Relaxed structures from a DFT study of Sn on Se's site in free-standing monolayer 2H-WSe2

They can include metastable forms and reference structures, such as a clean host or a free molecule. Learned potentials proposed many of the starting structures, and made any amorphous part.

A slab (Se71SnW36, net moment 2 μB), relaxed in rev-vdW-DF2:
108
Lattice="19.8263 0 0 -9.9132 17.1701 0 0 0 19" pbc="T T F"
Se 0.001 1.908 7.477
Se 3.303 1.914 7.537
Se 16.524 1.915 7.533
Se -1.658 4.765 7.534
Se 1.657 4.765 7.536
Se -8.266 16.214 7.537
Se 8.269 16.214 7.534
Se 6.608 1.91 7.566
Se 9.912 1.91 7.571
Se 13.216 1.91 7.562
Se 4.958 4.77 7.565
Se 8.261 4.77 7.573
Se 11.564 4.77 7.571
Se 14.867 4.771 7.561
Se -3.306 7.631 7.563
Se 0.001 7.629 7.561
Se 3.307 7.63 7.565
Se 6.609 7.631 7.573
Se 9.913 7.631 7.575
Se 13.217 7.632 7.571
Se -4.958 10.493 7.571
Se -1.652 10.493 7.566
Se 1.653 10.492 7.566
Se 4.958 10.492 7.572
Se 8.261 10.492 7.572
Se 11.566 10.492 7.573
Se -6.61 13.353 7.565
Se -3.305 13.354 7.568
Se 0 13.355 7.568
Se 3.305 13.354 7.565
Se 6.611 13.353 7.563
Se 9.914 13.352 7.563
Se -4.958 16.217 7.563
Se -1.652 16.217 7.567
Se 1.651 16.216 7.565
Se 4.958 16.217 7.558
W 3.285 0.011 9.226
W 6.606 0.002 9.246
W 9.913 0 9.249
W 13.221 0.002 9.241
W 16.542 0.011 9.221
W 0 0.055 9.187
W -1.604 2.834 9.187
W 1.604 2.834 9.188
W 4.945 2.86 9.238
W 14.88 2.86 9.233
W -3.298 5.715 9.234
W -0.001 5.7 9.223
W 3.297 5.714 9.238
W 13.219 5.722 9.249
W -1.652 8.581 9.243
W 1.653 8.581 9.244
W -3.304 11.447 9.25
W 0.001 11.445 9.248
W 3.304 11.447 9.249
W -8.264 14.319 9.237
W -4.96 14.31 9.245
W -1.653 14.309 9.249
W 1.654 14.309 9.247
W 4.96 14.31 9.242
W 8.266 14.319 9.235
W 8.257 2.861 9.253
W 11.568 2.861 9.25
W 6.607 5.722 9.252
W 9.913 5.723 9.255
W -4.954 8.583 9.251
W 4.954 8.582 9.252
W 8.26 8.586 9.256
W 11.566 8.585 9.255
W -6.61 11.45 9.252
W 9.913 11.449 9.251
W 6.61 11.45 9.251
Se 3.255 1.907 10.905
Se 6.594 1.908 10.927
Se 9.914 1.907 10.931
Se 13.233 1.907 10.923
Se 16.569 1.907 10.9
Se -1.629 4.728 10.902
Se 1.626 4.728 10.903
Se 4.946 4.764 10.924
Se 8.258 4.768 10.935
Se 11.569 4.767 10.933
Se 14.88 4.763 10.92
Se -3.297 7.618 10.924
Se 0 7.61 10.913
Se 3.296 7.619 10.926
Se 6.605 7.629 10.935
Se 9.913 7.631 10.936
Se 13.221 7.629 10.933
Se -4.955 10.493 10.931
Se -1.651 10.487 10.928
Se 1.652 10.488 10.928
Se 4.956 10.494 10.931
Se 8.261 10.497 10.934
Se 11.565 10.497 10.934
Se -6.616 13.367 10.926
Se -3.307 13.357 10.929
Se 0.001 13.355 10.928
Se 3.309 13.359 10.927
Se 6.616 13.368 10.924
Se 9.913 13.367 10.922
Se -4.974 16.226 10.916
Se -1.656 16.218 10.929
Se 1.658 16.218 10.927
Se 4.975 16.227 10.911
Se -8.285 16.258 10.904
Se 8.284 16.259 10.901
Sn -0.002 1.908 11.523

A slab (Se71SnW36, charge -1, net moment 1 μB), relaxed in rev-vdW-DF2:
108
Lattice="19.8263 0 0 -9.9132 17.1701 0 0 0 19" pbc="T T F"
Se -0.001 1.893 7.54
Se -1.652 4.784 7.546
Se 1.65 4.781 7.549
Se 3.277 1.908 7.576
Se 6.598 1.908 7.58
Se 9.913 1.909 7.584
Se 13.228 1.908 7.579
Se 16.549 1.909 7.576
Se 4.949 4.764 7.577
Se 8.257 4.764 7.584
Se 11.568 4.764 7.583
Se 14.876 4.765 7.575
Se -3.304 7.637 7.569
Se 0 7.646 7.562
Se 3.303 7.636 7.57
Se 6.605 7.625 7.578
Se 9.913 7.624 7.58
Se 13.22 7.626 7.577
Se -4.955 10.492 7.573
Se -1.652 10.502 7.569
Se 1.653 10.502 7.569
Se 4.955 10.492 7.574
Se 8.258 10.485 7.574
Se 11.568 10.485 7.574
Se -6.603 13.349 7.568
Se 6.605 13.35 7.569
Se 9.913 13.342 7.563
Se -3.303 13.359 7.572
Se 0.001 13.362 7.574
Se 3.304 13.359 7.573
Se -8.255 16.201 7.553
Se -4.961 16.219 7.573
Se -1.654 16.221 7.579
Se 1.655 16.221 7.579
Se 4.963 16.221 7.574
Se 8.258 16.204 7.555
W -1.579 2.894 9.224
W 1.577 2.887 9.224
W -3.293 5.728 9.245
W -0.002 5.732 9.237
W 3.292 5.726 9.247
W -1.651 8.595 9.247
W 1.651 8.594 9.248
W 8.262 14.301 9.24
W 11.566 14.3 9.239
W -9.908 17.165 9.226
W -6.629 17.152 9.248
W 6.63 17.156 9.249
W 6.603 -0.001 9.258
W 9.914 0 9.261
W 13.225 0 9.258
W 4.938 2.858 9.253
W 8.254 2.856 9.263
W 11.572 2.857 9.263
W 14.887 2.86 9.252
W 6.6 5.719 9.259
W 9.913 5.718 9.262
W 13.225 5.72 9.258
W -4.953 8.586 9.254
W 4.952 8.585 9.255
W 8.258 8.58 9.258
W 11.567 8.58 9.257
W -6.606 11.444 9.253
W 6.607 11.445 9.253
W 9.913 11.44 9.25
W -3.303 11.451 9.252
W 0 11.453 9.252
W 3.304 11.451 9.253
W -4.956 14.309 9.251
W -1.652 14.311 9.256
W 1.653 14.311 9.256
W 4.957 14.31 9.252
Se 3.234 1.909 10.912
Se 6.587 1.906 10.939
Se 9.913 1.906 10.942
Se 13.239 1.906 10.939
Se 16.592 1.913 10.912
Se -1.624 4.768 10.931
Se 1.62 4.765 10.93
Se 4.936 4.764 10.932
Se 8.254 4.766 10.941
Se 11.572 4.766 10.94
Se 14.889 4.765 10.931
Se -3.296 7.631 10.93
Se 0 7.635 10.923
Se 3.295 7.63 10.931
Se 6.602 7.628 10.937
Se 9.913 7.628 10.939
Se 13.224 7.629 10.937
Se -4.954 10.494 10.934
Se -1.651 10.497 10.932
Se 1.651 10.497 10.932
Se 4.954 10.494 10.934
Se 8.26 10.491 10.934
Se 11.567 10.491 10.934
Se -6.612 13.358 10.929
Se -3.306 13.357 10.934
Se 0 13.358 10.936
Se 3.307 13.358 10.935
Se 6.613 13.359 10.93
Se 9.914 13.353 10.923
Se -8.28 16.217 10.929
Se -4.97 16.218 10.932
Se -1.656 16.217 10.938
Se 1.657 16.218 10.938
Se 4.971 16.219 10.932
Se 8.285 16.22 10.927
Sn -0.003 1.869 11.46

A slab (Se71SnW36, charge -2), relaxed in rev-vdW-DF2:
108
Lattice="19.8263 0 0 -9.9132 17.1701 0 0 0 19" pbc="T T F"
Se 0 1.908 7.608
Se 3.306 1.898 7.59
Se 6.609 1.902 7.591
Se 9.913 1.905 7.594
Se 13.217 1.902 7.591
Se 16.522 1.898 7.591
Se -1.644 4.776 7.59
Se 1.644 4.775 7.591
Se 4.952 4.767 7.591
Se 8.259 4.766 7.596
Se 11.567 4.766 7.596
Se 14.874 4.767 7.591
Se -3.3 7.635 7.591
Se 0 7.634 7.589
Se 3.3 7.634 7.591
Se 6.605 7.631 7.596
Se 9.913 7.631 7.597
Se 13.221 7.631 7.595
Se -4.954 10.494 7.594
Se -1.651 10.496 7.591
Se 1.65 10.496 7.591
Se 4.954 10.494 7.594
Se 8.259 10.496 7.596
Se 11.567 10.496 7.596
Se -6.604 13.357 7.591
Se -3.301 13.355 7.592
Se 0 13.355 7.591
Se 3.301 13.354 7.591
Se 6.604 13.357 7.591
Se 9.913 13.36 7.591
Se -8.252 16.221 7.591
Se -4.954 16.215 7.589
Se -1.65 16.213 7.591
Se 1.65 16.213 7.591
Se 4.954 16.215 7.589
Se 8.252 16.22 7.59
W -0.001 0.007 9.269
W -1.645 2.859 9.269
W 1.647 2.857 9.269
W 4.958 2.855 9.266
W 8.261 2.856 9.274
W 11.566 2.856 9.273
W 14.869 2.855 9.265
W -3.299 5.728 9.265
W -0.001 5.736 9.274
W 3.299 5.728 9.265
W 6.605 5.721 9.272
W 9.913 5.721 9.275
W 13.222 5.721 9.272
W -4.951 8.588 9.273
W -1.648 8.592 9.271
W 1.648 8.592 9.271
W 4.951 8.587 9.273
W 8.259 8.586 9.275
W 11.567 8.586 9.275
W -3.301 11.449 9.273
W 3.301 11.449 9.273
W 6.604 11.45 9.273
W -6.604 11.45 9.274
W 0 11.45 9.273
W 9.913 11.452 9.272
W -8.254 14.311 9.265
W -4.949 14.308 9.272
W -1.649 14.307 9.273
W 1.649 14.307 9.273
W 4.949 14.308 9.271
W 8.255 14.311 9.265
W -6.597 17.164 9.275
W -3.3 17.163 9.272
W 0 17.166 9.273
W 3.3 17.163 9.271
W 6.598 17.163 9.274
Se 4.945 4.763 10.945
Se 14.882 4.763 10.945
Se 9.913 13.368 10.945
Se 3.284 1.905 10.953
Se 6.602 1.903 10.952
Se 9.914 1.904 10.953
Se 13.225 1.903 10.951
Se 16.543 1.905 10.952
Se -1.64 4.753 10.953
Se 1.639 4.752 10.952
Se 8.257 4.766 10.952
Se 11.569 4.766 10.952
Se -3.297 7.628 10.951
Se 0 7.635 10.954
Se 3.296 7.628 10.951
Se 6.604 7.629 10.952
Se 9.913 7.631 10.953
Se 13.222 7.629 10.952
Se -4.954 10.495 10.953
Se -1.651 10.495 10.954
Se 1.651 10.495 10.954
Se 4.953 10.494 10.953
Se 8.26 10.498 10.952
Se 11.566 10.498 10.952
Se -6.608 13.363 10.952
Se -3.302 13.355 10.954
Se 0 13.355 10.955
Se 3.302 13.355 10.954
Se 6.608 13.363 10.951
Se -8.269 16.236 10.952
Se -4.953 16.214 10.955
Se -1.651 16.214 10.954
Se 1.651 16.214 10.954
Se 4.953 16.214 10.954
Se 8.269 16.235 10.953
Sn 0 1.908 11.411
